Relaxed crystal structures

LiAlTiO4 (P4322), relaxed in r2SCAN:
{"group": "P4_322", "cell": {"a": 5.783, "c": 8.155}, "sites": [["Al", "4a", 0, 0.2406, 0], ["Ti", "4b", 0.5, 0.2351, 0], ["Li", "4c", 0.2497, 0.2497, 0.625], ["O", "8d", 0.2444, 0.0218, 0.0168], ["O", "8d", 0.2449, 0.4693, 0.0102]]}

LiAlZrO4 (Imma), relaxed in r2SCAN:
{"group": "Imma", "cell": {"a": 5.738, "b": 6.37, "c": 8.471}, "sites": [["Li", "4e", 0, 0.25, 0.6229], ["Al", "4c", 0.25, 0.25, 0.25], ["Zr", "4a", 0, 0, 0], ["O", "8h", 0, 0.0475, 0.2441], ["O", "8i", 0.2364, 0.25, 0.0163]]}

BaAlBO4 (C2), relaxed in r2SCAN:
{"group": "C2", "cell": {"a": 9.807, "b": 5.132, "c": 9.41, "beta": 115.72}, "sites": [["Ba", "4c", 0.1719, 0, 0.2807], ["Al", "4c", 0.3593, 0.0141, 0.049], ["B", "4c", 0.5443, 1.0278, 0.3824], ["O", "2a", 0, 0.3897, 0], ["O", "2b", 0, 0.451, 0.5], ["O", "4c", 0.2385, 0.7778, 0.0645], ["O", "4c", 0.4354, 0.1417, 0.2483], ["O", "4c", 0.6855, 0.9887, 0.4018]]}
